Relaxed structures: F-43m CdSe(110) on R-3m Cs2O(0001)

6 cells of CdSe(110) on 10 of Cs2O(0001), with [1-1-2] along [10-10]; the film is strained by −1.9% and −3.9% in the plane and +3.1% along its normal. The learned potential PET-MAD placed the film on the substrate, for up to three pairs of terminations. DFT then relaxed up to 6 Å on each side of the interface, with the rest of the substrate held and the rest of the film rigid, and the same atoms of each slab alone.

The interface (66 Cd, 60 Cs, 30 O and 66 Se atoms), relaxed in r2SCAN+rVV10:
222
Lattice="0 7.1961 0 -20.7733 0 0 0 0 56" pbc="T T F"
Cs -20.768 0.002 7.195
Cs -16.613 0.002 7.195
Cs -12.458 0.002 7.195
Cs -8.304 0.002 7.195
Cs -4.149 0.002 7.195
Cs -18.691 3.6 7.195
Cs -14.536 3.6 7.195
Cs -10.381 3.6 7.195
Cs -6.226 3.6 7.195
Cs -2.072 3.6 7.195
O -16.62 2.414 8.745
O -12.465 2.414 8.745
O -8.311 2.414 8.745
O -4.156 2.414 8.745
O -0.001 2.414 8.745
O -18.697 6.012 8.745
O -14.543 6.012 8.745
O -10.388 6.012 8.745
O -6.233 6.012 8.745
O -2.079 6.012 8.745
Cs -18.689 1.201 10.212
Cs -14.534 1.201 10.212
Cs -10.379 1.201 10.212
Cs -6.225 1.201 10.212
Cs -2.07 1.201 10.212
Cs -20.766 4.799 10.212
Cs -16.611 4.799 10.212
Cs -12.457 4.799 10.212
Cs -8.302 4.799 10.212
Cs -4.147 4.799 10.212
Cs -16.619 2.399 13.527
Cs -12.464 2.399 13.527
Cs -8.309 2.399 13.527
Cs -4.155 2.399 13.527
Cs 0 2.399 13.527
Cs -18.696 5.997 13.527
Cs -14.541 5.997 13.527
Cs -10.387 5.997 13.527
Cs -6.232 5.997 13.527
Cs -2.077 5.997 13.527
O -18.696 1.199 15.044
O -14.541 1.199 15.044
O -10.387 1.199 15.044
O -6.232 1.199 15.044
O -2.077 1.199 15.044
O -16.619 4.797 15.044
O -12.464 4.797 15.044
O -8.309 4.797 15.044
O -4.155 4.797 15.044
O 0 4.797 15.044
Cs -16.619 0 16.561
Cs -12.464 0 16.561
Cs -8.309 0 16.561
Cs -4.155 0 16.561
Cs 0 0 16.561
Cs -18.696 3.598 16.561
Cs -14.541 3.598 16.561
Cs -10.387 3.598 16.561
Cs -6.232 3.598 16.561
Cs -2.077 3.598 16.561
Cs -16.615 4.793 19.748
Cs -18.738 1.202 19.756
Cs -14.487 1.23 19.769
Cs -2.114 1.161 19.835
Cs -12.43 4.824 19.837
Cs -0.017 4.77 19.784
Cs -10.365 1.232 19.874
Cs -6.212 1.191 19.923
Cs -8.279 4.801 19.9
Cs -4.192 4.764 19.907
O -16.609 7.188 21.11
O -18.735 3.618 21.207
O -14.505 3.641 21.221
O -20.757 7.194 21.227
O -12.492 0.068 21.287
O -2.051 3.525 21.267
O -10.393 3.615 21.319
O -8.277 7.193 21.337
O -6.233 3.603 21.409
O -4.165 7.146 21.37
Cs -16.624 2.4 22.66
Cs -1.994 5.936 22.803
Cs -18.67 6.009 22.78
Cs -14.586 6.024 22.79
Cs -4.094 2.338 22.942
Cs -20.765 2.38 22.854
Cs -12.491 2.435 22.914
Cs -8.31 2.423 22.919
Cs -10.418 6.063 22.858
Cs -6.237 5.978 23.007
Se -6.183 2.337 26.125
Se -20.045 4.711 26.089
Se -9.61 4.657 26.132
Se -13.053 7.137 26.091
Se -2.706 7.185 26.143
Se -16.526 2.347 26.207
Cd -15.496 0.089 26.921
Cd -5.16 0.101 26.91
Cd -18.998 2.494 26.915
Cd -12.068 4.882 26.883
Cd -1.706 4.928 26.918
Cd -8.618 2.425 26.964
Cd -19.306 5.687 28.445
Cd -12.381 0.895 28.473
Cd -1.992 0.932 28.507
Cd -5.45 3.301 28.479
Cd -8.911 5.646 28.481
Se -20.136 0.981 28.644
Cd -15.818 3.314 28.553
Se -13.188 3.393 28.648
Se -16.675 5.796 28.643
Se -6.285 5.788 28.646
Se -9.756 0.932 28.686
Se -2.825 3.417 28.658
Se -16.66 2.201 30.792
Se -6.254 2.213 30.763
Se -20.099 4.619 30.752
Se -9.716 4.593 30.776
Se -13.187 7.01 30.762
Se -2.802 7.015 30.772
Cd -19.285 2.125 30.887
Cd -8.873 2.112 30.897
Cd -12.338 4.527 30.897
Cd -1.945 4.535 30.905
Cd -15.809 6.915 30.892
Cd -5.424 6.92 30.892
Cd -12.378 0.887 33.057
Cd -1.991 0.887 33.057
Se -20.146 0.965 33.057
Se -9.759 0.965 33.057
Cd -15.84 3.286 33.057
Cd -5.453 3.286 33.057
Se -13.222 3.363 33.057
Se -2.835 3.363 33.057
Cd -19.302 5.685 33.057
Cd -8.915 5.685 33.057
Se -16.684 5.762 33.057
Se -6.297 5.762 33.057
Cd -19.302 2.087 35.284
Cd -8.915 2.087 35.284
Se -16.684 2.164 35.284
Se -6.297 2.164 35.284
Cd -12.378 4.485 35.284
Cd -1.991 4.485 35.284
Se -20.146 4.563 35.284
Se -9.759 4.563 35.284
Cd -15.84 6.884 35.284
Cd -5.453 6.884 35.284
Se -13.222 6.962 35.284
Se -2.835 6.962 35.284
Cd -12.378 0.887 37.512
Cd -1.991 0.887 37.512
Se -20.146 0.965 37.512
Se -9.759 0.965 37.512
Cd -15.84 3.286 37.512
Cd -5.453 3.286 37.512
Se -13.222 3.363 37.512
Se -2.835 3.363 37.512
Cd -19.302 5.685 37.512
Cd -8.915 5.685 37.512
Se -16.684 5.762 37.512
Se -6.297 5.762 37.512
Cd -19.302 2.087 39.739
Cd -8.915 2.087 39.739
Se -16.684 2.164 39.739
Se -6.297 2.164 39.739
Cd -12.378 4.485 39.739
Cd -1.991 4.485 39.739
Se -20.146 4.563 39.739
Se -9.759 4.563 39.739
Cd -15.84 6.884 39.739
Cd -5.453 6.884 39.739
Se -13.222 6.962 39.739
Se -2.835 6.962 39.739
Cd -12.378 0.887 41.967
Cd -1.991 0.887 41.967
Se -20.146 0.965 41.967
Se -9.759 0.965 41.967
Cd -15.84 3.286 41.967
Cd -5.453 3.286 41.967
Se -13.222 3.363 41.967
Se -2.835 3.363 41.967
Cd -19.302 5.685 41.967
Cd -8.915 5.685 41.967
Se -16.684 5.762 41.967
Se -6.297 5.762 41.967
Cd -19.26 2.12 44.134
Cd -8.873 2.12 44.134
Cd -12.335 4.519 44.134
Cd -1.949 4.519 44.134
Cd -15.798 6.918 44.134
Cd -5.411 6.918 44.134
Se -16.642 2.202 44.235
Se -6.256 2.202 44.235
Se -20.105 4.6 44.235
Se -9.718 4.6 44.235
Se -13.18 6.999 44.235
Se -2.794 6.999 44.235
Se -20.147 0.97 46.334
Se -9.76 0.97 46.334
Se -13.223 3.369 46.334
Se -2.836 3.369 46.334
Se -16.685 5.768 46.334
Se -6.298 5.768 46.334
Cd -12.385 0.892 46.549
Cd -1.998 0.892 46.549
Cd -15.847 3.291 46.549
Cd -5.46 3.291 46.549
Cd -19.309 5.689 46.549
Cd -8.923 5.689 46.549
Cd -15.543 0.061 48.092
Cd -5.157 0.061 48.092
Cd -19.006 2.46 48.092
Cd -8.619 2.46 48.092
Cd -12.081 4.859 48.092
Cd -1.695 4.859 48.092
Se -16.563 2.295 48.855
Se -6.177 2.295 48.855
Se -20.026 4.694 48.855
Se -9.639 4.694 48.855
Se -13.101 7.092 48.855
Se -2.714 7.092 48.855

The strained slab of F-43m CdSe(110) alone (66 Cd and 66 Se atoms), relaxed in r2SCAN+rVV10:
132
Lattice="0 7.1961 0 -20.7733 0 0 0 0 35.84" pbc="T T F"
Se -16.588 2.272 6.578
Se -6.2 2.27 6.577
Se -20.05 4.671 6.577
Se -9.663 4.67 6.577
Se -13.126 7.069 6.578
Se -2.739 7.069 6.577
Cd -15.568 0.039 7.341
Cd -5.181 0.038 7.342
Cd -19.03 2.438 7.341
Cd -8.642 2.437 7.342
Cd -12.106 4.836 7.341
Cd -1.719 4.835 7.341
Cd -12.409 0.87 8.882
Cd -2.022 0.869 8.881
Cd -15.871 3.269 8.882
Cd -5.483 3.27 8.879
Cd -19.333 5.668 8.881
Cd -8.947 5.667 8.882
Se -20.172 0.947 9.099
Se -9.786 0.947 9.1
Se -13.248 3.346 9.099
Se -2.861 3.345 9.099
Se -16.71 5.745 9.099
Se -6.323 5.745 9.101
Se -16.668 2.179 11.195
Se -6.28 2.18 11.194
Se -20.13 4.578 11.196
Se -9.743 4.577 11.196
Se -13.206 6.976 11.196
Se -2.819 6.976 11.196
Cd -19.285 2.098 11.297
Cd -8.897 2.098 11.298
Cd -12.36 4.497 11.297
Cd -1.974 4.497 11.297
Cd -15.822 6.896 11.297
Cd -5.436 6.897 11.298
Se -20.172 0.941 13.465
Cd -12.404 0.864 13.465
Se -9.785 0.941 13.465
Cd -2.017 0.864 13.465
Cd -15.866 3.263 13.465
Se -13.248 3.34 13.465
Cd -5.479 3.263 13.465
Se -2.861 3.34 13.465
Cd -19.328 5.661 13.465
Se -16.71 5.739 13.465
Cd -8.941 5.661 13.465
Se -6.323 5.739 13.465
Cd -19.328 2.063 15.692
Se -16.71 2.141 15.692
Cd -8.941 2.063 15.692
Se -6.323 2.141 15.692
Se -20.172 4.539 15.692
Cd -12.404 4.462 15.692
Se -9.785 4.539 15.692
Cd -2.017 4.462 15.692
Cd -15.866 6.861 15.692
Se -13.248 6.938 15.692
Cd -5.479 6.861 15.692
Se -2.861 6.938 15.692
Se -20.172 0.941 17.92
Cd -12.404 0.864 17.92
Se -9.785 0.941 17.92
Cd -2.017 0.864 17.92
Cd -15.866 3.263 17.92
Se -13.248 3.34 17.92
Cd -5.479 3.263 17.92
Se -2.861 3.34 17.92
Cd -19.328 5.661 17.92
Se -16.71 5.739 17.92
Cd -8.941 5.661 17.92
Se -6.323 5.739 17.92
Cd -19.328 2.063 20.147
Se -16.71 2.141 20.147
Cd -8.941 2.063 20.147
Se -6.323 2.141 20.147
Se -20.172 4.539 20.147
Cd -12.404 4.462 20.147
Se -9.785 4.539 20.147
Cd -2.017 4.462 20.147
Cd -15.866 6.861 20.147
Se -13.248 6.938 20.147
Cd -5.479 6.861 20.147
Se -2.861 6.938 20.147
Se -20.172 0.941 22.375
Cd -12.404 0.864 22.375
Se -9.785 0.941 22.375
Cd -2.017 0.864 22.375
Cd -15.866 3.263 22.375
Se -13.248 3.34 22.375
Cd -5.479 3.263 22.375
Se -2.861 3.34 22.375
Cd -19.328 5.661 22.375
Se -16.71 5.739 22.375
Cd -8.941 5.661 22.375
Se -6.323 5.739 22.375
Cd -19.286 2.097 24.542
Cd -8.899 2.097 24.542
Cd -12.361 4.496 24.542
Cd -1.975 4.496 24.542
Cd -15.824 6.894 24.542
Cd -5.437 6.894 24.542
Se -16.669 2.178 24.643
Se -6.282 2.178 24.643
Se -20.131 4.577 24.643
Se -9.744 4.577 24.643
Se -13.206 6.976 24.643
Se -2.82 6.976 24.643
Se -20.173 0.947 26.742
Se -9.786 0.947 26.742
Se -13.248 3.346 26.742
Se -2.862 3.346 26.742
Se -16.711 5.744 26.742
Se -6.324 5.744 26.742
Cd -12.411 0.869 26.957
Cd -2.024 0.869 26.957
Cd -15.873 3.267 26.957
Cd -5.487 3.267 26.957
Cd -19.335 5.666 26.957
Cd -8.949 5.666 26.957
Cd -15.569 0.038 28.5
Cd -5.183 0.038 28.5
Cd -19.032 2.436 28.5
Cd -8.645 2.436 28.5
Cd -12.107 4.835 28.5
Cd -1.721 4.835 28.5
Se -16.589 2.271 29.263
Se -6.203 2.271 29.263
Se -20.052 4.67 29.263
Se -9.665 4.67 29.263
Se -13.127 7.069 29.263
Se -2.74 7.069 29.263
